Relaxed surfaces of Ti5AlGa3 (P63/mcm)

Miller indices refer to the conventional cell with roughly a = 7.8 Å, c = 5.4 Å. A slab's termination, or an adsorbate's site, needn't be the most stable one. Unless it was free, the lattice is the bulk crystal's, which may come from another functional.

A (10-10) slab (4 Al, 12 Ga and 20 Ti atoms), relaxed in RPBE with the first 18 atoms held:
36
Lattice="5.4763 0 0 0 7.9328 0 0 0 26.3774" pbc="T T F"
Ti 1.369 1.125 6.207
Ti 4.107 6.808 6.207
Ga 4.107 1.517 6.373
Ga 1.369 6.416 6.373
Ti 0 3.966 6.476
Ti 2.738 3.966 6.476
Ga 1.369 2.502 8.431
Ga 4.107 5.431 8.431
Ti 0 0 8.504
Ti 2.738 0 8.504
Ti 4.107 2.779 8.809
Ti 1.369 5.153 8.809
Ga 4.107 1.055 10.907
Ti 1.369 1.585 10.907
Al 0 3.966 10.907
Al 2.738 3.966 10.907
Ti 4.107 6.348 10.907
Ga 1.369 6.878 10.907
Ti 4.107 2.768 12.952
Ti 1.369 5.165 12.952
Ti 0 0 13.213
Ti 2.738 0 13.213
Ga 1.369 2.519 13.433
Ga 4.107 5.414 13.433
Ga 4.107 1.468 15.251
Ga 1.369 6.465 15.251
Ti 0 3.966 15.54
Ti 2.738 3.966 15.54
Ti 1.369 1.129 15.674
Ti 4.107 6.804 15.674
Ti 4.107 2.492 17.681
Ti 1.369 5.441 17.681
Ga 1.369 2.693 17.872
Ga 4.107 5.24 17.872
Al 0 0 18.077
Al 2.738 0 18.077

A (10-10) slab (4 Al, 12 Ga and 20 Ti atoms), relaxed in RPBE with the first 18 atoms held:
36
Lattice="5.4763 0 0 0 7.9328 0 0 0 26.3774" pbc="T T F"
Al 0 0 5.806
Al 2.738 0 5.806
Ga 1.369 2.695 6.005
Ga 4.107 5.238 6.005
Ti 4.107 2.49 6.195
Ti 1.369 5.443 6.195
Ti 1.369 1.133 8.206
Ti 4.107 6.8 8.206
Ti 0 3.966 8.338
Ti 2.738 3.966 8.338
Ga 4.107 1.463 8.625
Ga 1.369 6.47 8.625
Ga 1.369 2.511 10.448
Ga 4.107 5.422 10.448
Ti 0 0 10.68
Ti 2.738 0 10.68
Ti 4.107 2.776 10.907
Ti 1.369 5.157 10.907
Ti 1.369 1.569 12.93
Ti 4.107 6.364 12.93
Ga 4.107 1.061 12.999
Al 0 3.966 12.985
Al 2.738 3.966 12.985
Ga 1.369 6.872 12.999
Ti 4.107 2.768 15.092
Ti 1.369 5.165 15.092
Ti 0 0 15.37
Ti 2.738 0 15.37
Ga 1.369 2.505 15.416
Ga 4.107 5.428 15.416
Ti 0 3.966 17.392
Ti 2.738 3.966 17.392
Ga 4.107 1.506 17.518
Ga 1.369 6.427 17.518
Ti 1.369 1.143 17.65
Ti 4.107 6.79 17.65

A (10-10) slab with H added as an adsorbate (8 Al, 24 Ga, 1 H and 40 Ti atoms), relaxed in RPBE with the first 36 atoms held:
73
Lattice="5.4763 7.9328 0 -5.4763 7.9328 0 0 0 26.3774" pbc="T T F"
Al 0 0 5.806
Al -2.738 7.933 5.806
Al 0 7.933 5.806
Al 2.738 7.933 5.806
Ga 1.369 2.695 6.005
Ga -1.369 5.238 6.005
Ga 1.369 10.628 6.005
Ga -1.369 13.171 6.005
Ti -1.369 2.49 6.195
Ti 1.369 5.443 6.195
Ti -1.369 10.423 6.195
Ti 1.369 13.376 6.195
Ti -1.369 6.8 8.206
Ti 4.107 6.8 8.206
Ti -4.107 9.065 8.206
Ti 1.369 9.065 8.206
Ti -2.738 3.966 8.338
Ti 0 3.966 8.338
Ti 2.738 3.966 8.338
Ti 0 11.899 8.338
Ga -4.107 6.47 8.625
Ga 1.369 6.47 8.625
Ga -1.369 9.396 8.625
Ga 4.107 9.396 8.625
Ga 1.369 2.511 10.448
Ga -1.369 5.422 10.448
Ga 1.369 10.443 10.448
Ga -1.369 13.355 10.448
Ti 0 0 10.68
Ti -2.738 7.933 10.68
Ti 0 7.933 10.68
Ti 2.738 7.933 10.68
Ti -1.369 2.776 10.907
Ti 1.369 5.157 10.907
Ti -1.369 10.708 10.907
Ti 1.369 13.09 10.907
Ti -1.365 6.371 12.928
Ti 4.103 6.371 12.928
Ti -4.107 9.486 12.914
Ti 1.369 9.509 12.932
Al -2.738 3.974 12.995
Al -0.001 3.961 12.992
Ga -4.107 6.857 13.002
Ga 1.369 6.879 12.993
Ga -1.367 9 13
Ga 4.105 9 13
Al -2.737 11.894 12.992
Al 0 11.906 12.995
Ti -1.373 2.761 15.108
Ti 1.369 5.184 15.088
Ti -1.366 10.694 15.108
Ti 1.369 13.108 15.117
Ga 1.369 2.512 15.379
Ga -1.367 5.425 15.411
Ti -5.471 7.931 15.37
Ti -2.743 7.931 15.37
Ti -0.005 7.936 15.362
Ti 2.743 7.936 15.362
Ga 1.369 10.44 15.428
Ga -1.371 13.358 15.411
Ti -2.739 3.984 17.391
Ti 0.01 3.958 17.388
Ti 2.728 3.958 17.388
Ti 0.001 11.917 17.391
Ga 1.369 6.425 17.508
Ga -1.351 9.433 17.523
Ga 4.089 9.433 17.523
Ga -4.107 6.457 17.553
Ti -1.366 6.782 17.642
Ti 4.104 6.782 17.642
Ti -4.107 9.138 17.646
Ti 1.369 9.061 17.658
H 1.369 3.009 18.477
